Relaxed structures from a DFT study of these cases:
- H2 adsorbed on β-Si3N4(0001) with 6.0 OH and 6.0 NH per nm², carrying the product of Ru(dmbd)(CO)3 → Ru(dmbd)(CO)2* + CO
- the reaction Ru(dmbd)(CO)2* + H2 → Ru(dmbd)(CO)2(H2) (which leaves the surface) on β-Si3N4(0001) with 6.0 OH and 6.0 NH per nm², carrying the product of Ru(dmbd)(CO)3 → Ru(dmbd)(CO)2* + CO
- the reaction Ru(dmbd)(CO)2* + H2 → RuH(CO)2(dmbd·H)* on β-Si3N4(0001) with 6.0 OH and 6.0 NH per nm², carrying the product of Ru(dmbd)(CO)3 → Ru(dmbd)(CO)2* + CO
- the reaction Ru(dmbd)(CO)2* + H2 → Ru(dmbd)(CO)(H2)* + CO on β-Si3N4(0001) with 6.0 OH and 6.0 NH per nm², carrying the product of Ru(dmbd)(CO)3 → Ru(dmbd)(CO)2* + CO

They can include metastable forms and reference structures, such as a clean host or a free molecule. Learned potentials proposed many of the starting structures, and made any amorphous part.

A slab (C8H48N60O11RuSi45), relaxed in r2SCAN+rVV10 with the first 60 atoms held:
173
Lattice="13.1581 0 0 -6.5791 11.3953 0 0 0 27.5" pbc="T T F"
H 10.907 0.976 6
H 6.859 1.361 6
H 1.971 1.461 6
H 4.328 4.775 6
H 0.28 5.159 6
H 8.55 5.26 6
H -2.251 8.573 6
H 6.859 8.958 6
H 1.971 9.058 6
H 4.546 1.866 6.36
H -0.657 2.727 6.36
H 9.269 3.005 6.359
H -2.033 5.664 6.36
H 5.922 6.525 6.36
H 2.689 6.803 6.359
H 4.546 9.463 6.36
H -0.657 10.323 6.36
H -3.89 10.602 6.359
N 8.772 0 7.197
Si 10.487 0.212 7.197
Si 7.731 1.379 7.197
Si 1.52 2.207 7.197
N -0.203 2.392 7.197
N 4.609 2.426 7.197
N 8.752 2.779 7.197
N 2.193 3.798 7.197
Si 3.908 4.011 7.197
Si 1.152 5.177 7.197
Si 8.099 6.006 7.197
N -1.97 6.225 7.197
N 6.376 6.191 7.197
N 2.173 6.577 7.197
N -4.386 7.597 7.197
Si -2.672 7.809 7.197
Si 7.731 8.975 7.197
Si 1.52 9.804 7.197
N -0.203 9.989 7.197
N 4.609 10.023 7.197
N -4.406 10.375 7.197
N 4.386 0 8.649
N 10.985 1.02 8.649
N 1.97 1.372 8.649
N 6.783 1.406 8.649
Si 5.059 1.591 8.649
Si -1.152 2.42 8.649
Si 9.251 3.586 8.649
N -2.193 3.799 8.649
N 4.406 4.818 8.649
N 0.203 5.205 8.649
N 8.549 5.171 8.649
Si -1.52 5.389 8.649
Si 5.427 6.218 8.649
Si 2.672 7.384 8.649
N 4.386 7.597 8.649
N -2.173 8.617 8.649
N 1.97 8.969 8.649
N 6.782 9.003 8.649
Si 5.059 9.188 8.649
Si -1.152 10.017 8.649
Si -3.908 11.183 8.649
N 8.774 -0.001 10.113
Si 10.493 0.197 10.095
Si 7.741 1.387 10.098
Si 1.505 2.208 10.097
N -0.22 2.397 10.099
N 4.617 2.41 10.102
N 8.766 2.79 10.099
N 2.19 3.796 10.12
Si 3.911 3.996 10.094
Si 1.16 5.189 10.098
Si 8.083 6.009 10.096
N -1.966 6.209 10.1
N 6.357 6.194 10.1
N 2.183 6.59 10.098
N -4.388 7.598 10.115
Si -2.668 7.799 10.098
Si 7.739 8.989 10.099
Si 1.504 9.806 10.098
N -0.222 9.993 10.102
N 4.614 10.004 10.099
N -4.39 10.389 10.103
N 11.001 0.993 11.544
N 4.393 4.807 11.538
N 0.217 5.222 11.549
N 8.526 5.175 11.545
N 1.947 8.974 11.546
N 6.798 9.032 11.549
N 1.944 1.374 11.552
N 6.806 1.418 11.551
Si 5.088 1.598 11.573
Si -1.165 2.406 11.559
Si 9.242 3.604 11.563
Si -1.503 5.387 11.562
Si 5.41 6.202 11.563
Si 2.662 7.404 11.562
N -2.172 8.599 11.551
Si 5.077 9.183 11.564
Si -1.16 10.004 11.573
Si -3.902 11.2 11.566
N 4.392 0.007 11.672
N -2.194 3.798 11.664
N 4.384 7.597 11.665
Si 10.47 0.22 13.007
Si 7.737 1.354 13.016
Si 1.542 2.227 13.005
N -0.164 2.42 12.969
N 4.593 2.488 12.955
N 8.754 2.737 12.97
Si 3.885 4.037 13.007
Si 1.144 5.163 13.017
Si 8.111 6.017 13.008
N -2.006 6.246 12.971
N 6.411 6.201 12.961
N 2.164 6.537 12.966
Si -2.693 7.818 13.013
Si 7.727 8.958 13.018
Si 1.536 9.811 13.015
N -0.163 9.997 12.97
N 4.575 10.041 12.974
N -4.404 10.344 12.984
N 8.765 7.598 13.121
N 2.2 11.389 13.121
N 2.186 3.801 13.155
H 9.522 2.647 13.635
H -0.464 3.149 13.618
H -2.482 5.628 13.628
H 2.927 6.457 13.638
H 4.091 9.422 13.626
H -3.629 10.228 13.642
H 4.343 1.881 13.735
H 6.084 6.874 13.653
H -0.505 10.621 13.699
H 1.881 0.374 14.104
H 11.837 1.443 14.179
H -0.567 5.747 14.25
H 6.005 9.547 14.222
O 10.932 1.105 14.299
O 2.021 1.329 14.306
H 8.45 4.253 14.263
O 4.269 4.952 14.303
O 0.163 5.11 14.324
O 8.65 5.201 14.317
H 1.872 8.054 14.291
O -2.321 8.662 14.349
O 6.747 8.927 14.322
O 2.083 8.999 14.322
O 6.816 1.286 14.354
H 5.212 5.138 14.394
H -1.409 8.94 14.489
H 6.309 2.069 14.587
C -2.074 11.298 16.048
H -0.519 1.147 16.129
H 2.855 6.265 16.148
O -1.222 10.519 16.123
C 4.544 2.575 16.201
H 0.175 2.786 16.193
Ru 3.236 1.251 16.323
O 5.457 3.284 16.291
H 2.528 6.867 16.439
H -5.611 10.773 16.374
C -0.015 1.873 16.763
C -4.972 11.325 17.057
C 1.236 1.282 17.344
H -0.708 2.135 17.567
H 1.315 4.036 17.611
H -4.51 10.708 17.818
C 2.165 2.09 18.045
C 3.401 1.418 18.413
C 1.912 3.531 18.37
H 2.853 4.07 18.48
H 4.182 2.052 18.823
H 3.355 0.447 18.898
H 1.375 3.612 19.322

A slab (C8H48N60O11RuSi45), relaxed in r2SCAN+rVV10 with the first 60 atoms held:
173
Lattice="13.1581 0 0 -6.5791 11.3953 0 0 0 27.5" pbc="T T F"
H 10.907 0.976 6
H 6.859 1.361 6
H 1.971 1.461 6
H 4.328 4.775 6
H 0.28 5.159 6
H 8.55 5.26 6
H -2.251 8.573 6
H 6.859 8.958 6
H 1.971 9.058 6
H 4.546 1.866 6.36
H -0.657 2.727 6.36
H 9.269 3.005 6.359
H -2.033 5.664 6.36
H 5.922 6.525 6.36
H 2.689 6.803 6.359
H 4.546 9.463 6.36
H -0.657 10.323 6.36
H -3.89 10.602 6.359
N 8.772 0 7.197
Si 10.487 0.212 7.197
Si 7.731 1.379 7.197
Si 1.52 2.207 7.197
N -0.203 2.392 7.197
N 4.609 2.426 7.197
N 8.752 2.779 7.197
N 2.193 3.798 7.197
Si 3.908 4.011 7.197
Si 1.152 5.177 7.197
Si 8.099 6.006 7.197
N -1.97 6.225 7.197
N 6.376 6.191 7.197
N 2.173 6.577 7.197
N -4.386 7.597 7.197
Si -2.672 7.809 7.197
Si 7.731 8.975 7.197
Si 1.52 9.804 7.197
N -0.203 9.989 7.197
N 4.609 10.023 7.197
N -4.406 10.375 7.197
N 4.386 0 8.649
N 10.985 1.02 8.649
N 1.97 1.372 8.649
N 6.783 1.406 8.649
Si 5.059 1.591 8.649
Si -1.152 2.42 8.649
Si 9.251 3.586 8.649
N -2.193 3.799 8.649
N 4.406 4.818 8.649
N 0.203 5.205 8.649
N 8.549 5.171 8.649
Si -1.52 5.389 8.649
Si 5.427 6.218 8.649
Si 2.672 7.384 8.649
N 4.386 7.597 8.649
N -2.173 8.617 8.649
N 1.97 8.969 8.649
N 6.782 9.003 8.649
Si 5.059 9.188 8.649
Si -1.152 10.017 8.649
Si -3.908 11.183 8.649
Si 10.493 0.197 10.095
Si 7.741 1.387 10.099
Si 1.505 2.208 10.097
N -0.22 2.398 10.098
N 4.617 2.411 10.102
N 8.765 2.79 10.101
N 2.19 3.796 10.12
Si 3.911 3.997 10.095
Si 1.16 5.189 10.098
Si 8.082 6.009 10.097
N -1.967 6.209 10.099
N 6.357 6.195 10.1
N 2.183 6.59 10.098
N -4.387 7.598 10.116
Si -2.667 7.798 10.098
Si 7.74 8.99 10.099
Si 1.504 9.806 10.097
N -0.222 9.994 10.101
N 4.614 10.005 10.099
N -4.389 10.389 10.103
N 2.195 11.394 10.112
N 11.002 0.993 11.543
N 4.391 4.809 11.538
N 0.216 5.224 11.549
N 8.525 5.176 11.546
N -2.169 8.599 11.55
N 1.945 8.973 11.545
N 6.8 9.033 11.55
N 1.943 1.374 11.552
N 6.806 1.416 11.552
Si 5.088 1.599 11.574
Si -1.165 2.406 11.559
Si 9.239 3.604 11.565
Si -1.505 5.385 11.562
Si 5.41 6.202 11.563
Si 2.663 7.404 11.562
Si 5.079 9.183 11.563
Si -1.16 10.006 11.571
Si -3.902 11.202 11.566
N 4.393 0.008 11.67
N 10.962 3.797 11.665
N 4.384 7.598 11.663
N 4.59 2.491 12.948
Si 10.472 0.219 13.005
Si 7.736 1.353 13.018
Si 1.544 2.229 13.005
N -0.163 2.422 12.967
N 8.75 2.739 12.977
Si 3.885 4.037 13.008
Si 1.144 5.165 13.017
Si 8.111 6.02 13.01
N -2.01 6.243 12.97
N 6.412 6.206 12.961
N 2.166 6.539 12.968
Si -2.692 7.817 13.01
Si 7.728 8.96 13.019
Si 1.537 9.812 13.013
N -0.162 10.004 12.969
N 4.576 10.04 12.973
N -4.402 10.345 12.985
N 8.767 7.601 13.123
N 2.203 11.389 13.114
N 2.184 3.804 13.154
H 9.524 2.643 13.635
H -0.464 3.148 13.619
H -2.487 5.627 13.628
H 2.936 6.446 13.63
H 4.093 9.422 13.625
H -3.625 10.23 13.641
H 6.083 6.877 13.653
H -0.504 10.635 13.692
H 4.402 1.894 13.752
H 1.881 0.377 14.108
H 11.841 1.441 14.174
H -0.57 5.752 14.247
H 6.005 9.551 14.221
O 10.936 1.103 14.297
O 2.018 1.332 14.308
O 6.808 1.261 14.35
H 8.456 4.253 14.254
O 4.263 4.956 14.304
O 0.163 5.119 14.325
O 8.65 5.202 14.317
H 1.873 8.049 14.267
O -2.307 8.663 14.343
O 6.746 8.929 14.321
O 2.081 8.994 14.317
H 5.206 5.134 14.404
H -1.393 8.944 14.463
H 6.44 2.064 14.732
H -0.546 1.365 16.149
C 4.579 2.55 16.148
C -2.137 11.291 16.096
H 0.23 2.97 16.152
O 5.534 3.212 16.188
O -1.3 10.499 16.197
Ru 3.218 1.296 16.329
H -5.712 10.928 16.441
H -3.847 8.349 16.483
C -0.001 2.086 16.753
H -4.389 8.15 16.952
C 1.53 0.078 17.107
C 1.222 1.454 17.349
H 1.449 4.211 17.511
H -0.674 2.411 17.553
H -4.615 10.86 17.887
C 2.19 2.24 18.023
C 2.005 3.701 18.298
C 3.394 1.523 18.412
H 2.97 4.194 18.41
H 4.204 2.132 18.803
H 3.303 0.57 18.926
H 1.455 3.84 19.235

A slab (C8H46N60O11RuSi45), relaxed in r2SCAN+rVV10 with the first 60 atoms held:
171
Lattice="13.1581 0 0 -6.5791 11.3953 0 0 0 27.5" pbc="T T F"
H 10.907 0.976 6
H 6.859 1.361 6
H 1.971 1.461 6
H 4.328 4.775 6
H 0.28 5.159 6
H 8.55 5.26 6
H -2.251 8.573 6
H 6.859 8.958 6
H 1.971 9.058 6
H 4.546 1.866 6.36
H -0.657 2.727 6.36
H 9.268 3.005 6.359
H -2.033 5.664 6.36
H 5.922 6.525 6.36
H 2.69 6.803 6.359
H 4.546 9.463 6.36
H -0.657 10.323 6.36
H -3.89 10.602 6.359
N 8.772 0 7.197
Si 10.487 0.212 7.197
Si 7.731 1.378 7.197
Si 1.52 2.207 7.197
N -0.203 2.392 7.197
N 4.609 2.426 7.197
N 8.752 2.779 7.197
N 2.193 3.798 7.197
Si 3.908 4.011 7.197
Si 1.152 5.177 7.197
Si 8.099 6.006 7.197
N -1.97 6.225 7.197
N 6.376 6.19 7.197
N 2.173 6.577 7.197
N -4.386 7.597 7.197
Si -2.672 7.809 7.197
Si 7.731 8.975 7.197
Si 1.52 9.804 7.197
N -0.203 9.989 7.197
N 4.609 10.023 7.197
N -4.406 10.375 7.197
N 4.386 0 8.649
N 10.985 1.02 8.649
N 1.97 1.372 8.649
N 6.782 1.406 8.649
Si 5.059 1.591 8.649
Si -1.152 2.42 8.649
Si 9.251 3.586 8.649
N -2.193 3.798 8.649
N 4.406 4.818 8.649
N 0.203 5.205 8.649
N 8.549 5.171 8.649
Si -1.52 5.39 8.649
Si 5.427 6.218 8.649
Si 2.672 7.384 8.649
N 4.386 7.597 8.649
N -2.173 8.617 8.649
N 1.97 8.969 8.649
N 6.782 9.003 8.649
Si 5.059 9.188 8.649
Si -1.152 10.017 8.649
Si -3.908 11.183 8.649
Si 10.492 0.199 10.098
Si 7.741 1.388 10.097
Si 1.501 2.208 10.101
N -0.223 2.403 10.1
N 4.615 2.409 10.098
N 8.76 2.794 10.102
N 2.193 3.798 10.126
Si 3.914 3.995 10.098
Si 1.16 5.188 10.098
Si 8.087 6.01 10.099
N -1.967 6.207 10.099
N 6.358 6.194 10.105
N 2.19 6.586 10.099
N -4.387 7.599 10.111
Si -2.667 7.796 10.096
Si 7.74 8.989 10.096
Si 1.505 9.807 10.096
N -0.22 9.99 10.099
N 4.612 10.004 10.099
N -4.396 10.391 10.101
N 2.195 11.394 10.113
N 10.995 0.997 11.547
N 6.797 1.405 11.541
N 0.217 5.227 11.55
N -2.164 8.591 11.545
N 1.946 8.969 11.545
N 6.797 9.023 11.546
N 1.936 1.377 11.554
Si 5.082 1.575 11.555
Si -1.174 2.411 11.563
Si 9.229 3.604 11.575
N 4.414 4.793 11.557
N 8.522 5.182 11.553
Si -1.507 5.386 11.565
Si 5.418 6.201 11.568
Si 2.669 7.403 11.559
Si 5.078 9.189 11.564
Si -1.163 9.998 11.563
Si -3.916 11.204 11.567
N 10.953 3.802 11.666
N 4.392 7.595 11.672
N -2.195 11.387 11.655
N 4.557 2.431 12.939
Si 10.465 0.232 13.016
Si 7.721 1.352 13.015
Si 1.526 2.213 13.023
N -0.174 2.433 12.962
N 8.71 2.739 12.961
Si 3.883 3.986 13
Si 1.15 5.158 13.013
Si 8.124 6.014 13.023
N -2.007 6.249 12.971
N 6.402 6.191 13.007
N 2.184 6.527 12.962
Si -2.693 7.824 13.01
Si 7.732 8.963 13.009
Si 1.536 9.814 13.011
N -0.168 10.002 12.97
N 4.57 10.047 12.969
N -4.408 10.34 12.975
N 8.765 7.604 13.107
N 2.193 11.39 13.123
N 2.19 3.799 13.162
H -0.492 3.125 13.639
H -2.471 5.631 13.637
H 2.945 6.459 13.634
H 6.137 6.964 13.623
H 4.096 9.429 13.627
H -3.646 10.259 13.649
H -0.476 10.708 13.64
H 4.214 1.816 13.673
H 9.385 2.781 13.72
H 5.306 5.238 14.085
H -0.559 5.772 14.235
H 1.867 8.04 14.248
H 6.015 9.544 14.231
H 1.843 0.446 14.293
O 10.921 1.083 14.328
O 6.766 1.227 14.328
O 2.012 1.399 14.342
H 11.84 1.385 14.272
O 4.428 4.843 14.312
O 0.179 5.145 14.326
O 8.741 5.287 14.338
O -2.26 8.688 14.322
O 6.74 8.901 14.308
H -1.344 9 14.281
O 2.07 8.986 14.315
H 6.161 1.954 14.525
H 8.358 4.495 14.731
H 2.186 6.497 15.835
H 3.851 7.113 15.998
C 4.401 1.963 16.238
H 1.821 4.273 16.223
O 4.227 0.825 16.336
O 7.721 3.565 16.316
C 6.565 3.693 16.307
Ru 4.712 3.806 16.408
C 3.006 6.672 16.532
C 2.599 4.207 16.975
C 3.354 5.391 17.233
H 2.663 7.416 17.256
H 5.459 7.178 17.536
H 2.397 3.5 17.769
C 4.527 5.28 18.024
C 5.417 6.444 18.34
C 4.805 3.937 18.508
H 6.432 6.104 18.545
H 4.009 3.369 18.982
H 5.765 3.796 18.993
H 5.057 6.958 19.237

A slab (C7H48N60O10RuSi45), relaxed in r2SCAN+rVV10 with the first 60 atoms held:
171
Lattice="13.1581 0 0 -6.5791 11.3953 0 0 0 27.5" pbc="T T F"
H 10.907 0.976 6
H 6.859 1.361 6
H 1.971 1.461 6
H 4.328 4.775 6
H 0.28 5.159 6
H 8.55 5.26 6
H -2.251 8.573 6
H 6.859 8.958 6
H 1.971 9.058 6
H 4.546 1.866 6.36
H -0.657 2.727 6.36
H 9.268 3.005 6.359
H -2.033 5.664 6.36
H 5.922 6.525 6.36
H 2.69 6.803 6.359
H 4.546 9.463 6.36
H -0.657 10.323 6.36
H -3.89 10.602 6.359
N 8.772 0 7.197
Si 10.487 0.212 7.197
Si 7.731 1.378 7.197
Si 1.52 2.207 7.197
N -0.203 2.392 7.197
N 4.609 2.426 7.197
N 8.752 2.779 7.197
N 2.193 3.798 7.197
Si 3.908 4.011 7.197
Si 1.152 5.177 7.197
Si 8.099 6.006 7.197
N -1.97 6.225 7.197
N 6.376 6.19 7.197
N 2.173 6.577 7.197
N -4.386 7.597 7.197
Si -2.672 7.809 7.197
Si 7.731 8.975 7.197
Si 1.52 9.804 7.197
N -0.203 9.989 7.197
N 4.609 10.023 7.197
N -4.406 10.375 7.197
N 4.386 0 8.649
N 10.985 1.02 8.649
N 1.97 1.372 8.649
N 6.782 1.406 8.649
Si 5.059 1.591 8.649
Si -1.152 2.42 8.649
Si 9.251 3.586 8.649
N -2.193 3.798 8.649
N 4.406 4.818 8.649
N 0.203 5.205 8.649
N 8.549 5.171 8.649
Si -1.52 5.39 8.649
Si 5.427 6.218 8.649
Si 2.672 7.384 8.649
N 4.386 7.597 8.649
N -2.173 8.617 8.649
N 1.97 8.969 8.649
N 6.782 9.003 8.649
Si 5.059 9.188 8.649
Si -1.152 10.017 8.649
Si -3.908 11.183 8.649
Si 10.494 0.197 10.097
Si 7.741 1.387 10.1
Si 1.502 2.21 10.092
N -0.223 2.401 10.099
N 4.618 2.412 10.102
N 8.762 2.792 10.104
N 2.19 3.797 10.119
Si 3.912 3.998 10.098
Si 1.159 5.19 10.098
Si 8.083 6.008 10.099
N -1.968 6.207 10.1
N 6.357 6.195 10.101
N 2.185 6.589 10.099
N -4.387 7.598 10.121
Si -2.666 7.797 10.098
Si 7.74 8.989 10.1
Si 1.507 9.806 10.096
N -0.219 9.994 10.098
N 4.617 10.005 10.102
N -4.388 10.387 10.101
N 2.196 11.394 10.112
N 10.999 0.995 11.546
N 1.94 1.372 11.541
N 4.394 4.808 11.544
N 0.215 5.228 11.548
N -2.162 8.596 11.548
N 1.945 8.971 11.545
N 6.806 1.414 11.554
Si 5.088 1.6 11.573
Si -1.169 2.408 11.56
Si 9.233 3.605 11.571
N 8.523 5.179 11.552
Si -1.507 5.384 11.563
Si 5.412 6.202 11.566
Si 2.666 7.402 11.562
N 6.805 9.035 11.555
Si 5.082 9.185 11.567
Si -1.159 10.007 11.563
Si -3.899 11.205 11.558
N 4.395 0.007 11.663
N 10.956 3.797 11.667
N 4.387 7.599 11.665
N 4.584 2.481 12.947
Si 10.476 0.221 13.011
Si 7.728 1.353 13.026
Si 1.535 2.234 12.986
N -0.167 2.429 12.96
N 8.739 2.742 12.988
Si 3.888 4.03 13.016
Si 1.144 5.166 13.017
Si 8.115 6.026 13.016
N -2.013 6.242 12.969
N 6.417 6.216 12.962
N 2.171 6.538 12.97
Si -2.683 7.82 13.015
Si 7.735 8.965 13.023
Si 1.544 9.816 13.009
N -0.162 10.012 12.97
N 4.581 10.043 12.976
N -4.385 10.343 12.981
N 2.185 3.805 13.145
N -4.381 7.607 13.145
N 2.205 11.392 13.11
H 9.516 2.646 13.643
H -0.475 3.134 13.629
H -2.483 5.624 13.631
H 2.941 6.442 13.631
H 4.108 9.425 13.635
H -3.595 10.217 13.618
H -0.47 10.72 13.638
H 6.077 6.873 13.661
H 4.394 1.894 13.755
H 1.91 0.357 14.066
H -1.304 9.001 14.235
H 6.028 9.573 14.246
O 10.92 1.093 14.319
O 6.783 1.2 14.337
O 2.01 1.318 14.262
H 11.844 1.385 14.275
H 8.448 4.256 14.258
O 4.283 4.927 14.322
O 0.167 5.124 14.325
O 8.646 5.204 14.323
H -0.562 5.761 14.254
H 1.877 8.044 14.25
O -2.22 8.686 14.317
O 6.766 8.948 14.334
O 2.072 8.993 14.317
H 5.228 5.098 14.414
H 6.399 1.94 14.829
C 4.375 2.361 16.209
O 5.467 2.788 16.214
H 1.884 3.19 16.244
H -3.985 10.315 16.244
Ru 2.688 1.65 16.381
H -2.218 10.706 16.369
C -3.231 11.003 16.62
H -5.78 11.098 16.586
H 2.235 3.128 17.083
C 0.877 0.613 17.173
H -0.062 1.134 17.33
C 3.172 0.222 17.908
C 1.862 0.742 18.188
H 5.259 0.259 18.359
C 4.306 0.314 18.884
H 0.698 2.123 19.335
H 4.29 1.232 19.468
C 1.555 1.463 19.468
H -2.316 10.865 19.58
H 2.393 2.052 19.836
H 1.291 0.734 20.241

A slab (C8H48N60O11RuSi45), relaxed in r2SCAN+rVV10 with the first 60 atoms held:
173
Lattice="13.1581 0 0 -6.5791 11.3953 0 0 0 27.5" pbc="T T F"
H 10.907 0.976 6
H 6.859 1.361 6
H 1.971 1.461 6
H 4.328 4.775 6
H 0.28 5.159 6
H 8.55 5.26 6
H -2.251 8.573 6
H 6.859 8.958 6
H 1.971 9.058 6
H 4.546 1.866 6.36
H -0.657 2.727 6.36
H 9.269 3.005 6.359
H -2.033 5.664 6.36
H 5.922 6.525 6.36
H 2.689 6.803 6.359
H 4.546 9.463 6.36
H -0.657 10.323 6.36
H -3.89 10.602 6.359
N 8.772 0 7.197
Si 10.487 0.212 7.197
Si 7.731 1.379 7.197
Si 1.52 2.207 7.197
N -0.203 2.392 7.197
N 4.609 2.426 7.197
N 8.752 2.779 7.197
N 2.193 3.798 7.197
Si 3.908 4.011 7.197
Si 1.152 5.177 7.197
Si 8.099 6.006 7.197
N -1.97 6.225 7.197
N 6.376 6.191 7.197
N 2.173 6.577 7.197
N -4.386 7.597 7.197
Si -2.672 7.809 7.197
Si 7.731 8.975 7.197
Si 1.52 9.804 7.197
N -0.203 9.989 7.197
N 4.609 10.023 7.197
N -4.406 10.375 7.197
N 4.386 0 8.649
N 10.985 1.02 8.649
N 1.97 1.372 8.649
N 6.783 1.406 8.649
Si 5.059 1.591 8.649
Si -1.152 2.42 8.649
Si 9.251 3.586 8.649
N -2.193 3.799 8.649
N 4.406 4.818 8.649
N 0.203 5.205 8.649
N 8.549 5.171 8.649
Si -1.52 5.389 8.649
Si 5.427 6.218 8.649
Si 2.672 7.384 8.649
N 4.386 7.597 8.649
N -2.173 8.617 8.649
N 1.97 8.969 8.649
N 6.782 9.003 8.649
Si 5.059 9.188 8.649
Si -1.152 10.017 8.649
Si -3.908 11.183 8.649
N 8.774 -0.001 10.113
Si 10.493 0.197 10.095
Si 7.741 1.388 10.098
Si 1.505 2.208 10.097
N -0.22 2.397 10.099
N 4.616 2.41 10.102
N 8.766 2.79 10.099
N 2.191 3.796 10.121
Si 3.912 3.996 10.095
Si 1.16 5.189 10.098
Si 8.083 6.009 10.096
N -1.966 6.209 10.1
N 6.357 6.195 10.1
N 2.183 6.59 10.099
N -4.388 7.598 10.116
Si -2.667 7.798 10.099
Si 7.739 8.989 10.099
Si 1.504 9.806 10.098
N -0.222 9.993 10.102
N 4.614 10.004 10.099
N -4.39 10.389 10.103
N 11.001 0.993 11.544
N 4.395 4.805 11.539
N 0.217 5.222 11.549
N 8.525 5.176 11.545
N 1.946 8.974 11.546
N 6.799 9.034 11.55
N 1.943 1.373 11.551
N 6.806 1.42 11.551
Si 5.088 1.597 11.572
Si -1.165 2.405 11.559
Si 9.241 3.605 11.563
Si -1.503 5.385 11.562
Si 5.41 6.202 11.564
Si 2.662 7.404 11.562
N -2.17 8.598 11.551
Si 5.077 9.184 11.564
Si -1.16 10.004 11.572
Si -3.902 11.201 11.565
N 4.393 0.006 11.669
N 10.964 3.797 11.664
N 4.384 7.598 11.664
Si 10.469 0.22 13.007
Si 7.737 1.356 13.016
Si 1.542 2.227 13.005
N -0.165 2.421 12.969
N 4.587 2.482 12.954
N 8.752 2.739 12.971
Si 3.885 4.034 13.007
Si 1.144 5.164 13.017
Si 8.112 6.019 13.009
N -2.009 6.242 12.97
N 6.412 6.207 12.961
N 2.165 6.537 12.967
Si -2.691 7.816 13.013
Si 7.729 8.96 13.018
Si 1.535 9.813 13.015
N -0.162 10.003 12.969
N 4.571 10.039 12.973
N -4.399 10.343 12.985
N 8.766 7.6 13.121
N 2.199 11.391 13.12
N 2.185 3.801 13.155
H 9.521 2.649 13.635
H -0.464 3.149 13.618
H -2.484 5.624 13.629
H 2.929 6.456 13.638
H 4.088 9.421 13.625
H -3.622 10.227 13.641
H 4.344 1.875 13.736
H 6.085 6.88 13.652
H -0.505 10.629 13.696
H 1.885 0.373 14.101
H 11.837 1.443 14.18
H 6.003 9.548 14.218
O 10.932 1.105 14.299
O 2.021 1.328 14.305
H 8.449 4.255 14.263
O 4.271 4.95 14.302
O 0.164 5.111 14.324
O 8.649 5.203 14.317
H -0.566 5.748 14.252
H 1.872 8.054 14.287
O -2.316 8.66 14.348
O 6.747 8.93 14.32
O 2.082 9 14.321
O 6.816 1.285 14.355
H 5.213 5.14 14.39
H -1.405 8.943 14.483
H 6.321 2.072 14.602
C -2.068 11.297 16.039
H -0.514 1.152 16.131
O -1.215 10.518 16.12
C 4.548 2.571 16.202
H 0.18 2.79 16.213
H 2.822 6.256 16.166
Ru 3.241 1.247 16.32
O 5.463 3.28 16.289
H 2.526 6.887 16.428
H -5.606 10.772 16.361
C -0.009 1.87 16.772
C -4.966 11.318 17.048
C 1.243 1.273 17.345
H -0.701 2.123 17.581
H 1.338 4.03 17.625
H -4.507 10.694 17.804
C 2.174 2.076 18.05
C 3.411 1.399 18.41
C 1.924 3.514 18.386
H 2.866 4.047 18.511
H 4.193 2.028 18.824
H 3.364 0.424 18.887
H 1.377 3.589 19.332
